Relaxed structures from a DFT study of hexafluoroacetylacetone (enol) adsorbed on β-Si3N4(0001) with 6.0 NH2 and 6.0 NH per nm²

They can include metastable forms and reference structures, such as a clean host or a free molecule. Learned potentials proposed many of the starting structures, and made any amorphous part.

A slab (C5F6H47N69O2Si45), relaxed in r2SCAN+rVV10 with the first 60 atoms held:
174
Lattice="13.1581 0 0 -6.5791 11.3953 0 0 0 30" pbc="T T F"
H 10.907 0.976 5
H 6.859 1.361 5
H 1.971 1.461 5
H 4.328 4.775 5
H 0.28 5.159 5
H 8.55 5.26 5
H -2.251 8.573 5
H 6.859 8.957 5
H 1.971 9.058 5
H 4.546 1.866 5.36
H -0.657 2.727 5.36
H 9.268 3.005 5.359
H -2.033 5.664 5.36
H 5.922 6.525 5.36
H 2.689 6.803 5.359
H 4.546 9.463 5.36
H -0.657 10.323 5.36
H -3.89 10.602 5.359
N 8.772 0 6.197
Si 10.487 0.212 6.197
Si 7.731 1.379 6.197
Si 1.52 2.207 6.197
N -0.203 2.392 6.197
N 4.609 2.426 6.197
N 8.752 2.779 6.197
N 2.193 3.798 6.197
Si 3.908 4.011 6.197
Si 1.152 5.177 6.197
Si 8.099 6.006 6.197
N -1.97 6.225 6.197
N 6.376 6.191 6.197
N 2.173 6.577 6.197
N -4.386 7.597 6.197
Si -2.672 7.809 6.197
Si 7.731 8.975 6.197
Si 1.52 9.804 6.197
N -0.203 9.989 6.197
N 4.609 10.023 6.197
N -4.406 10.375 6.197
N 4.386 0 7.649
N 10.985 1.02 7.649
N 1.97 1.372 7.649
N 6.782 1.406 7.649
Si 5.059 1.591 7.649
Si -1.152 2.42 7.649
Si 9.251 3.586 7.649
N -2.193 3.799 7.649
N 4.406 4.818 7.649
N 0.203 5.205 7.649
N 8.549 5.171 7.649
Si -1.52 5.389 7.649
Si 5.427 6.218 7.649
Si 2.672 7.384 7.649
N 4.386 7.597 7.649
N -2.173 8.617 7.649
N 1.97 8.969 7.649
N 6.782 9.003 7.649
Si 5.059 9.188 7.649
Si -1.152 10.017 7.649
Si -3.908 11.183 7.649
Si 10.491 0.198 9.101
Si 7.738 1.389 9.103
Si 1.505 2.208 9.105
N -0.22 2.391 9.093
N 4.618 2.414 9.096
N 8.757 2.794 9.094
N 2.192 3.799 9.128
Si 3.913 3.999 9.104
Si 1.16 5.189 9.102
Si 8.08 6.005 9.103
N -1.96 6.214 9.095
N 6.357 6.19 9.098
N 2.18 6.592 9.096
N -4.386 7.596 9.128
Si -2.669 7.795 9.085
Si 7.736 8.988 9.104
Si 1.508 9.803 9.103
N -0.219 9.988 9.096
N 4.617 10.008 9.095
N -4.394 10.386 9.102
N 2.191 11.393 9.126
Si -1.173 2.404 10.549
Si -1.5 5.375 10.549
N -2.166 8.606 10.543
N 4.388 0.006 10.644
N 10.98 1.002 10.552
N 1.95 1.38 10.56
N 6.798 1.417 10.558
Si 5.08 1.593 10.56
Si 9.241 3.603 10.555
N 10.96 3.799 10.639
N 4.408 4.797 10.56
N 0.216 5.221 10.557
N 8.528 5.179 10.56
Si 5.409 6.204 10.56
Si 2.663 7.399 10.562
N 1.939 8.97 10.562
N 6.798 9.012 10.558
Si 5.077 9.184 10.559
Si -1.16 10.021 10.553
Si -3.911 11.206 10.562
N 4.382 7.597 10.65
N -0.172 2.415 11.925
N 4.565 2.449 11.944
N 8.749 2.738 11.938
N -2.025 6.241 11.936
N 6.411 6.213 11.944
N 2.169 6.52 11.943
Si -2.733 7.784 11.928
N 4.563 10.054 11.935
N -4.395 10.314 11.938
Si 10.471 0.229 12.021
Si 7.724 1.374 12.03
Si 1.517 2.21 12.026
Si 3.898 4.02 12.028
Si 1.145 5.151 12.023
Si 8.098 5.997 12.029
Si 7.709 8.973 12.038
Si 1.534 9.808 12.026
N -0.178 10.005 11.961
N 8.764 0.001 12.172
N 2.193 3.791 12.175
N 8.759 7.598 12.164
H 9.494 2.706 12.633
H -0.523 3.064 12.627
H -2.489 5.607 12.592
H 2.931 6.463 12.62
H 6.074 6.887 12.634
H 4.169 9.423 12.631
H -0.491 10.725 12.62
H 4.226 1.808 12.658
H -3.907 10.61 12.777
H -1.023 8.656 13.29
N 10.9 1.131 13.427
N 6.745 1.294 13.428
N 4.322 4.928 13.432
N 0.142 5.062 13.423
N 8.69 5.214 13.447
N -2.029 8.519 13.449
N 6.732 8.877 13.44
N 2.086 8.978 13.43
N 1.992 1.389 13.455
H 11.877 1.321 13.595
H 6.054 1.996 13.633
H 8.38 4.271 13.634
H 5.3 5.129 13.584
H -0.559 5.768 13.576
H 1.838 8.01 13.566
H 6.051 9.599 13.617
H 1.525 0.548 13.755
H -2.383 9.436 13.816
H 2.256 1.96 14.242
H -2.211 7.881 14.222
H 10.43 0.849 14.276
H 7.14 0.902 14.268
H 3.887 4.604 14.286
H 0.605 4.794 14.28
H 8.633 5.791 14.278
H 7.245 8.624 14.276
H 2.081 9.5 14.294
O -2.365 10.914 14.589
O -4.041 8.6 15.35
F 4.338 2.151 15.354
C -2.749 11.238 15.73
C 4.481 1.144 16.25
C -4.236 9.356 16.314
F 5.806 0.962 16.416
C -3.648 10.603 16.593
F 6.67 8.736 16.7
C 7.868 8.836 17.319
F 3.99 1.591 17.413
H -3.892 11.087 17.524
F 8.193 7.61 17.755
F -5.466 9.616 18.397

A slab (C5F6H47N69O2Si45), relaxed in r2SCAN+rVV10 with the first 60 atoms held:
174
Lattice="13.1581 0 0 -6.5791 11.3953 0 0 0 30" pbc="T T F"
H 10.907 0.976 5
H 6.859 1.361 5
H 1.971 1.461 5
H 4.328 4.775 5
H 0.28 5.159 5
H 8.55 5.26 5
H -2.251 8.573 5
H 6.859 8.957 5
H 1.971 9.058 5
H 4.546 1.866 5.36
H -0.657 2.727 5.36
H 9.268 3.005 5.359
H -2.033 5.664 5.36
H 5.922 6.525 5.36
H 2.689 6.803 5.359
H 4.546 9.463 5.36
H -0.657 10.323 5.36
H -3.89 10.602 5.359
N 8.772 0 6.197
Si 10.487 0.212 6.197
Si 7.731 1.379 6.197
Si 1.52 2.207 6.197
N -0.203 2.392 6.197
N 4.609 2.426 6.197
N 8.752 2.779 6.197
N 2.193 3.798 6.197
Si 3.908 4.011 6.197
Si 1.152 5.177 6.197
Si 8.099 6.006 6.197
N -1.97 6.225 6.197
N 6.376 6.191 6.197
N 2.173 6.577 6.197
N -4.386 7.597 6.197
Si -2.672 7.809 6.197
Si 7.731 8.975 6.197
Si 1.52 9.804 6.197
N -0.203 9.989 6.197
N 4.609 10.023 6.197
N -4.406 10.375 6.197
N 4.386 0 7.649
N 10.985 1.02 7.649
N 1.97 1.372 7.649
N 6.782 1.406 7.649
Si 5.059 1.591 7.649
Si -1.152 2.42 7.649
Si 9.251 3.586 7.649
N -2.193 3.799 7.649
N 4.406 4.818 7.649
N 0.203 5.205 7.649
N 8.549 5.171 7.649
Si -1.52 5.389 7.649
Si 5.427 6.218 7.649
Si 2.672 7.384 7.649
N 4.386 7.597 7.649
N -2.173 8.617 7.649
N 1.97 8.969 7.649
N 6.782 9.003 7.649
Si 5.059 9.188 7.649
Si -1.152 10.017 7.649
Si -3.908 11.183 7.649
Si 10.492 0.198 9.103
Si 7.74 1.389 9.1
Si 1.505 2.208 9.103
N -0.22 2.389 9.095
N 4.616 2.417 9.092
N 8.759 2.793 9.094
N 2.191 3.799 9.127
Si 3.912 4.001 9.103
Si 1.16 5.189 9.102
Si 8.081 6.004 9.104
N -1.961 6.212 9.096
N 6.358 6.192 9.097
N 2.178 6.592 9.095
N -4.385 7.596 9.134
Si -2.666 7.795 9.089
Si 7.734 8.986 9.106
Si 1.508 9.803 9.105
N -0.219 9.989 9.095
N 4.617 10.008 9.096
N -4.395 10.384 9.1
N 2.192 11.393 9.125
N 6.796 1.421 10.55
Si -1.499 5.37 10.549
Si -1.162 10.025 10.55
N 4.388 0.01 10.638
N 10.982 0.998 10.557
N 1.956 1.379 10.555
Si 5.079 1.598 10.553
Si -1.166 2.397 10.557
Si 9.244 3.601 10.556
N 10.964 3.792 10.643
N 4.409 4.801 10.556
N 0.216 5.219 10.557
N 8.527 5.176 10.561
Si 5.408 6.208 10.559
Si 2.659 7.399 10.562
N 4.379 7.598 10.648
N -2.161 8.601 10.55
N 1.933 8.969 10.565
N 6.793 9.008 10.562
Si 5.071 9.184 10.562
Si -3.909 11.204 10.557
N -0.16 2.403 11.934
N 4.57 2.458 11.935
N 8.751 2.734 11.94
N -2.03 6.23 11.936
N 6.409 6.22 11.944
N 2.169 6.518 11.941
Si -2.729 7.777 11.942
N 4.549 10.045 11.939
N -4.385 10.304 11.927
Si 10.464 0.224 12.026
Si 7.72 1.375 12.018
Si 1.533 2.208 12.021
Si 3.9 4.026 12.024
Si 1.145 5.151 12.023
Si 8.095 5.995 12.029
Si 7.71 8.971 12.037
Si 1.529 9.806 12.034
N -0.185 10.034 11.962
N 8.756 0.003 12.162
N 2.197 3.794 12.172
N 8.759 7.594 12.181
H 4.211 1.821 12.644
H 9.506 2.68 12.624
H -0.511 3.052 12.637
H -2.493 5.594 12.589
H 2.923 6.477 12.626
H 6.071 6.885 12.64
H 4.144 9.42 12.637
H -0.456 10.799 12.591
H -3.919 10.583 12.783
H -1.141 9.03 13.146
N 10.886 1.125 13.434
N 6.725 1.289 13.416
N 2.068 1.381 13.437
N 4.325 4.924 13.433
N 0.142 5.054 13.422
N 8.681 5.188 13.436
N -2.017 8.539 13.428
N 2.066 8.979 13.444
H 1.785 8.012 13.527
N 6.739 8.916 13.452
H 6.043 9.643 13.541
H 11.864 1.298 13.615
H 6.099 2.049 13.633
H 8.391 4.232 13.586
H 5.298 5.129 13.6
H -0.565 5.756 13.564
H 1.582 0.537 13.707
H -2.586 9.217 13.996
H -1.742 7.824 14.096
H 7.2 0.947 14.239
H 2.17 1.979 14.246
H 10.411 0.826 14.276
H 3.859 4.639 14.283
H 0.607 4.807 14.283
H 8.602 5.73 14.286
H 7.303 8.881 14.295
H 1.837 9.478 14.297
O -3.668 10.025 14.96
O -0.67 10.035 15.261
F -5.858 11.144 15.794
C -3.478 10.872 15.863
C -1.003 10.924 16.047
F 7.91 0.049 16.182
C -2.294 11.376 16.395
C 1.814 0.035 16.52
F 1.85 1.38 16.663
C 6.729 0.242 16.805
F 6.548 1.576 16.89
H 4.207 0.751 17.151
F -4.951 10.91 17.744
F 0.277 11.169 18.056

A slab (C5F6H47N69O2Si45), relaxed in r2SCAN+rVV10 with the first 60 atoms held:
174
Lattice="13.1581 0 0 -6.5791 11.3953 0 0 0 30" pbc="T T F"
H 10.907 0.976 5
H 6.859 1.361 5
H 1.971 1.461 5
H 4.328 4.775 5
H 0.28 5.159 5
H 8.55 5.26 5
H -2.251 8.573 5
H 6.859 8.957 5
H 1.971 9.058 5
H 4.546 1.866 5.36
H -0.657 2.727 5.36
H 9.268 3.005 5.359
H -2.033 5.664 5.36
H 5.922 6.525 5.36
H 2.689 6.803 5.359
H 4.546 9.463 5.36
H -0.657 10.323 5.36
H -3.89 10.602 5.359
N 8.772 0 6.197
Si 10.487 0.212 6.197
Si 7.731 1.379 6.197
Si 1.52 2.207 6.197
N -0.203 2.392 6.197
N 4.609 2.426 6.197
N 8.752 2.779 6.197
N 2.193 3.798 6.197
Si 3.908 4.011 6.197
Si 1.152 5.177 6.197
Si 8.099 6.006 6.197
N -1.97 6.225 6.197
N 6.376 6.191 6.197
N 2.173 6.577 6.197
N -4.386 7.597 6.197
Si -2.672 7.809 6.197
Si 7.731 8.975 6.197
Si 1.52 9.804 6.197
N -0.203 9.989 6.197
N 4.609 10.023 6.197
N -4.406 10.375 6.197
N 4.386 0 7.649
N 10.985 1.02 7.649
N 1.97 1.372 7.649
N 6.782 1.406 7.649
Si 5.059 1.591 7.649
Si -1.152 2.42 7.649
Si 9.251 3.586 7.649
N -2.193 3.799 7.649
N 4.406 4.818 7.649
N 0.203 5.205 7.649
N 8.549 5.171 7.649
Si -1.52 5.389 7.649
Si 5.427 6.218 7.649
Si 2.672 7.384 7.649
N 4.386 7.597 7.649
N -2.173 8.617 7.649
N 1.97 8.969 7.649
N 6.782 9.003 7.649
Si 5.059 9.188 7.649
Si -1.152 10.017 7.649
Si -3.908 11.183 7.649
N 8.773 0.002 9.127
Si 10.493 0.202 9.104
Si 7.738 1.391 9.106
Si 1.506 2.212 9.09
N -0.218 2.385 9.102
N 4.608 2.412 9.102
N 8.76 2.794 9.098
N 2.19 3.798 9.124
Si 3.911 4.006 9.103
Si 1.158 5.194 9.104
Si 8.084 6.005 9.104
N -1.963 6.209 9.095
N 6.36 6.191 9.094
N 2.182 6.593 9.095
N 8.77 7.596 9.127
Si -2.667 7.793 9.1
Si 7.734 8.982 9.101
Si 1.51 9.806 9.102
N -0.216 9.988 9.094
N 4.617 10.012 9.093
N -4.402 10.387 9.091
Si -1.161 9.996 10.55
Si -3.902 11.187 10.541
N 10.99 0.999 10.56
N 1.965 1.376 10.551
N 6.797 1.412 10.566
Si 5.077 1.584 10.557
Si -1.164 2.4 10.568
Si 9.25 3.607 10.559
N 4.394 4.818 10.551
N 0.221 5.222 10.556
N 8.534 5.178 10.557
Si -1.497 5.384 10.558
Si 5.414 6.211 10.556
Si 2.669 7.404 10.559
N 4.388 7.604 10.646
N -2.177 8.601 10.551
N 1.951 8.976 10.555
N 6.793 9.028 10.555
Si 5.072 9.19 10.557
N -2.19 11.387 10.642
N -2.185 3.794 10.656
N 4.56 2.452 11.94
N 8.749 2.739 11.943
N 6.423 6.218 11.934
N -2.019 6.253 11.931
N 2.174 6.54 11.942
N -0.157 10.007 11.933
N 4.563 10.055 11.939
N -4.392 10.322 11.947
Si 10.473 0.23 12.031
Si 7.741 1.367 12.025
Si 1.537 2.28 11.952
N -0.149 2.395 11.963
Si 3.915 4.041 12.031
Si 1.135 5.188 12.039
Si 8.118 6.008 12.026
Si -2.683 7.817 12.016
Si 7.711 8.954 12.022
Si 1.539 9.799 12.026
N 2.202 3.82 12.148
N -4.389 7.605 12.171
N 2.187 11.389 12.167
H 9.51 2.686 12.622
H -0.48 3.082 12.646
H -2.413 5.622 12.628
H 2.907 6.515 12.648
H 6.075 6.876 12.63
H 4.161 9.419 12.628
H -3.582 10.158 12.555
H -0.578 10.559 12.672
H 5.029 2.09 12.767
H 1.861 0.293 13.155
H 3.184 1.26 13.163
N 10.876 1.145 13.42
N 2.172 1.266 13.356
N 4.356 4.895 13.448
N 0.137 5.088 13.412
N 8.694 5.202 13.43
N -2.255 8.734 13.415
N 6.716 8.897 13.424
N 2.087 8.988 13.44
N 6.768 1.409 13.468
H 11.831 1.389 13.636
H 8.463 4.237 13.6
H 5.325 5.142 13.578
H -0.56 5.802 13.556
H 1.778 8.048 13.631
H -1.275 8.847 13.628
H 6.043 9.637 13.561
H 6.636 2.315 13.901
H 7.025 0.75 14.189
H 10.354 0.956 14.263
H 3.95 4.495 14.285
H 0.518 4.766 14.3
H 8.747 5.737 14.283
H -2.776 8.507 14.251
H 7.205 8.688 14.284
H 2.154 9.541 14.281
C 2.03 1.624 14.857
F 4.059 0.365 15.098
O 2.74 2.765 15.102
H 0.038 0.751 15.291
C 0.611 1.666 15.294
F -4.38 10.656 15.288
C 2.787 0.457 15.548
H 2.049 3.425 15.516
F -2.07 3.654 15.616
C 0.13 2.811 15.864
O 0.756 3.923 15.996
F 11.252 1.629 16.379
C -1.304 2.842 16.382
F 2.829 0.616 16.862
F -1.366 3.309 17.633

A slab (C5F6H47N69O2Si45), relaxed in r2SCAN+rVV10 with the first 60 atoms held:
174
Lattice="13.1581 0 0 -6.5791 11.3953 0 0 0 30" pbc="T T F"
H 10.907 0.976 5
H 6.859 1.361 5
H 1.971 1.461 5
H 4.328 4.775 5
H 0.28 5.159 5
H 8.55 5.26 5
H -2.251 8.573 5
H 6.859 8.957 5
H 1.971 9.058 5
H 4.546 1.866 5.36
H -0.657 2.727 5.36
H 9.268 3.005 5.359
H -2.033 5.664 5.36
H 5.922 6.525 5.36
H 2.689 6.803 5.359
H 4.546 9.463 5.36
H -0.657 10.323 5.36
H -3.89 10.602 5.359
N 8.772 0 6.197
Si 10.487 0.212 6.197
Si 7.731 1.379 6.197
Si 1.52 2.207 6.197
N -0.203 2.392 6.197
N 4.609 2.426 6.197
N 8.752 2.779 6.197
N 2.193 3.798 6.197
Si 3.908 4.011 6.197
Si 1.152 5.177 6.197
Si 8.099 6.006 6.197
N -1.97 6.225 6.197
N 6.376 6.191 6.197
N 2.173 6.577 6.197
N -4.386 7.597 6.197
Si -2.672 7.809 6.197
Si 7.731 8.975 6.197
Si 1.52 9.804 6.197
N -0.203 9.989 6.197
N 4.609 10.023 6.197
N -4.406 10.375 6.197
N 4.386 0 7.649
N 10.985 1.02 7.649
N 1.97 1.372 7.649
N 6.782 1.406 7.649
Si 5.059 1.591 7.649
Si -1.152 2.42 7.649
Si 9.251 3.586 7.649
N -2.193 3.799 7.649
N 4.406 4.818 7.649
N 0.203 5.205 7.649
N 8.549 5.171 7.649
Si -1.52 5.389 7.649
Si 5.427 6.218 7.649
Si 2.672 7.384 7.649
N 4.386 7.597 7.649
N -2.173 8.617 7.649
N 1.97 8.969 7.649
N 6.782 9.003 7.649
Si 5.059 9.188 7.649
Si -1.152 10.017 7.649
Si -3.908 11.183 7.649
N 8.772 0 9.132
Si 10.493 0.201 9.102
Si 7.738 1.39 9.102
Si 1.506 2.208 9.102
N -0.219 2.392 9.096
N 4.618 2.413 9.095
N 8.761 2.791 9.095
N 2.193 3.799 9.13
Si 3.914 3.999 9.103
Si 1.159 5.189 9.102
Si 8.085 6.007 9.1
N -1.963 6.211 9.095
N 6.36 6.19 9.095
N 2.18 6.591 9.095
N -4.386 7.597 9.131
Si -2.665 7.798 9.102
Si 7.738 8.988 9.102
Si 1.506 9.804 9.102
N -0.219 9.989 9.095
N 4.617 10.011 9.095
N -4.399 10.389 9.095
N 4.386 0.001 10.649
N 10.99 1.004 10.558
N 1.953 1.378 10.555
N 6.795 1.42 10.556
Si 5.076 1.588 10.557
Si -1.16 2.408 10.56
Si 9.247 3.6 10.556
N 4.411 4.802 10.556
N 0.214 5.217 10.556
N 8.534 5.174 10.552
Si -1.506 5.385 10.556
Si 5.416 6.207 10.556
Si 2.667 7.4 10.556
N 4.386 7.597 10.648
N -2.167 8.599 10.557
N 1.951 8.972 10.557
N 6.795 9.018 10.556
Si 5.075 9.184 10.556
Si -1.164 10.006 10.557
Si -3.912 11.2 10.556
N -2.192 3.797 10.652
N -0.155 2.416 11.945
N 4.566 2.455 11.938
N 8.754 2.724 11.939
N -2.023 6.249 11.938
N 6.423 6.219 11.937
N 2.177 6.522 11.938
N -0.159 10.015 11.939
N 4.56 10.048 11.939
N -4.405 10.323 11.938
Si 10.473 0.224 12.016
Si 7.721 1.362 12.021
Si 1.543 2.208 12.021
Si 3.899 4.027 12.021
Si 1.144 5.161 12.017
Si 8.118 6.012 12.009
Si -2.682 7.825 12.02
Si 7.723 8.962 12.019
Si 1.535 9.804 12.02
N 2.194 3.8 12.181
N -4.386 7.6 12.18
N 2.191 11.394 12.183
H 4.149 1.823 12.621
H 9.505 2.684 12.626
H -0.494 3.085 12.635
H -2.442 5.618 12.62
H 2.936 6.473 12.617
H 6.084 6.896 12.619
H 4.14 9.414 12.619
H -3.651 10.283 12.622
H -0.5 10.691 12.623
N 10.915 1.117 13.437
N 6.723 1.293 13.429
N 2.124 1.377 13.419
N 4.335 4.928 13.43
N 0.145 5.113 13.434
N 8.674 5.173 13.421
N -2.242 8.722 13.43
N 6.723 8.888 13.427
N 2.097 8.973 13.428
H 8.319 4.23 13.515
H -0.529 5.865 13.508
H 1.804 0.431 13.565
H 11.902 1.302 13.56
H 6.058 2.04 13.57
H 5.314 5.13 13.573
H 1.79 8.02 13.557
H -1.263 8.922 13.572
H 6.053 9.63 13.563
H 10.516 0.715 14.276
H 7.215 1.071 14.282
H 2.069 1.919 14.27
H 3.896 4.608 14.283
H 0.698 5.064 14.28
H 8.504 5.702 14.266
H -2.682 8.403 14.282
H 7.216 8.671 14.282
H 2.018 9.505 14.284
F -0.042 2.259 15.567
F 7.204 3.939 15.803
H 10.611 2.315 16.248
F 1.075 4.002 16.22
C 10.621 3.39 16.323
C -1.311 4.121 16.343
F 8.201 2.104 16.387
C -0.024 3.28 16.436
O -1.23 5.35 16.397
C 9.467 4.093 16.47
H -2.799 5.714 16.488
C 8.116 3.419 16.629
O 9.403 5.398 16.566
F 0.063 2.757 17.674
F 7.673 3.581 17.884

A slab (C5F6H47N69O2Si45), relaxed in r2SCAN+rVV10 with the first 60 atoms held:
174
Lattice="13.1581 0 0 -6.5791 11.3953 0 0 0 30" pbc="T T F"
H 10.907 0.976 5
H 6.859 1.361 5
H 1.971 1.461 5
H 4.328 4.775 5
H 0.28 5.159 5
H 8.55 5.26 5
H -2.251 8.573 5
H 6.859 8.957 5
H 1.971 9.058 5
H 4.546 1.866 5.36
H -0.657 2.727 5.36
H 9.268 3.005 5.359
H -2.033 5.664 5.36
H 5.922 6.525 5.36
H 2.689 6.803 5.359
H 4.546 9.463 5.36
H -0.657 10.323 5.36
H -3.89 10.602 5.359
N 8.772 0 6.197
Si 10.487 0.212 6.197
Si 7.731 1.379 6.197
Si 1.52 2.207 6.197
N -0.203 2.392 6.197
N 4.609 2.426 6.197
N 8.752 2.779 6.197
N 2.193 3.798 6.197
Si 3.908 4.011 6.197
Si 1.152 5.177 6.197
Si 8.099 6.006 6.197
N -1.97 6.225 6.197
N 6.376 6.191 6.197
N 2.173 6.577 6.197
N -4.386 7.597 6.197
Si -2.672 7.809 6.197
Si 7.731 8.975 6.197
Si 1.52 9.804 6.197
N -0.203 9.989 6.197
N 4.609 10.023 6.197
N -4.406 10.375 6.197
N 4.386 0 7.649
N 10.985 1.02 7.649
N 1.97 1.372 7.649
N 6.782 1.406 7.649
Si 5.059 1.591 7.649
Si -1.152 2.42 7.649
Si 9.251 3.586 7.649
N -2.193 3.799 7.649
N 4.406 4.818 7.649
N 0.203 5.205 7.649
N 8.549 5.171 7.649
Si -1.52 5.389 7.649
Si 5.427 6.218 7.649
Si 2.672 7.384 7.649
N 4.386 7.597 7.649
N -2.173 8.617 7.649
N 1.97 8.969 7.649
N 6.782 9.003 7.649
Si 5.059 9.188 7.649
Si -1.152 10.017 7.649
Si -3.908 11.183 7.649
N 8.773 -0.001 9.135
Si 10.491 0.198 9.089
Si 7.734 1.39 9.106
Si 1.508 2.207 9.104
N -0.219 2.392 9.094
N 4.617 2.411 9.095
N 8.764 2.788 9.1
N 2.192 3.796 9.125
Si 3.913 3.997 9.103
Si 1.16 5.188 9.102
Si 8.084 6.006 9.104
N -1.962 6.215 9.091
N 6.359 6.187 9.096
N 2.18 6.591 9.094
N 8.77 7.598 9.128
Si -2.667 7.799 9.102
Si 7.739 8.988 9.102
Si 1.502 9.802 9.104
N -0.221 9.991 9.097
N 4.617 10.01 9.096
N -4.402 10.391 9.095
N 10.997 1.005 10.549
Si -1.162 2.429 10.548
Si 5.078 9.167 10.549
N 4.378 0.002 10.648
N 1.933 1.371 10.564
N 6.794 1.413 10.562
Si 5.071 1.588 10.561
Si 9.249 3.608 10.557
N -2.191 3.809 10.638
N 4.402 4.796 10.558
N 0.218 5.22 10.552
N 8.535 5.178 10.557
Si -1.498 5.397 10.553
Si 5.413 6.194 10.559
Si 2.664 7.397 10.558
N 4.384 7.59 10.646
N -2.171 8.601 10.555
N 1.949 8.974 10.561
N 6.793 9.017 10.556
Si -1.171 10.008 10.558
Si -3.92 11.198 10.561
Si 10.429 0.181 11.939
N 4.548 2.45 11.938
N 8.772 2.709 11.928
N 6.42 6.198 11.936
N -2.014 6.259 11.931
N 2.169 6.532 11.941
N -0.17 10.019 11.943
N 4.548 10.029 11.937
N -4.412 10.317 11.941
Si 7.709 1.376 12.038
Si 1.529 2.209 12.032
N -0.185 2.435 11.962
Si 3.883 4.023 12.026
Si 1.138 5.172 12.028
Si 8.114 6.004 12.025
Si -2.682 7.827 12.021
Si 7.723 8.949 12.022
Si 1.516 9.793 12.028
N 2.176 3.799 12.166
N -4.385 7.593 12.173
N 2.18 11.393 12.183
H 4.145 1.823 12.635
H -0.46 3.202 12.586
H -2.388 5.621 12.632
H 2.921 6.484 12.629
H 6.067 6.844 12.64
H 4.081 9.393 12.587
H -3.656 10.273 12.624
H -0.507 10.687 12.637
H 9.246 2.982 12.781
H 12.029 1.432 13.131
N 11.149 0.949 13.422
N 6.731 1.312 13.449
N 2.067 1.377 13.439
N 4.309 4.923 13.433
N 0.138 5.091 13.411
N 8.666 5.189 13.44
N -2.256 8.727 13.429
N 6.719 8.855 13.421
N 2.101 8.986 13.437
H 1.787 0.411 13.53
H 6.037 2.04 13.547
H 5.287 5.089 13.617
H -0.525 5.82 13.619
H 1.805 8.032 13.586
H -1.282 8.932 13.594
H 6.006 9.553 13.557
H 8.227 4.329 13.733
H 10.58 1.641 13.972
H 11.408 0.232 14.094
H 0.479 4.627 14.239
H 8.775 5.791 14.245
H 7.284 1.247 14.296
H 1.873 1.88 14.297
H 3.825 4.638 14.274
H -2.722 8.446 14.28
H 7.183 8.614 14.284
H 2.017 9.529 14.286
O 9.447 2.418 14.901
O -0.759 2.664 15.196
C 9.558 2.929 16.04
F 7.437 4.003 15.995
C -1.146 3.152 16.262
F 0.785 4.516 16.519
C 8.194 3.149 16.724
C 10.695 3.312 16.747
F 7.514 1.989 16.787
C 0 3.637 17.185
F 0.783 2.602 17.535
H 10.561 3.744 17.726
F 8.261 3.644 17.966
F -0.4 4.242 18.312
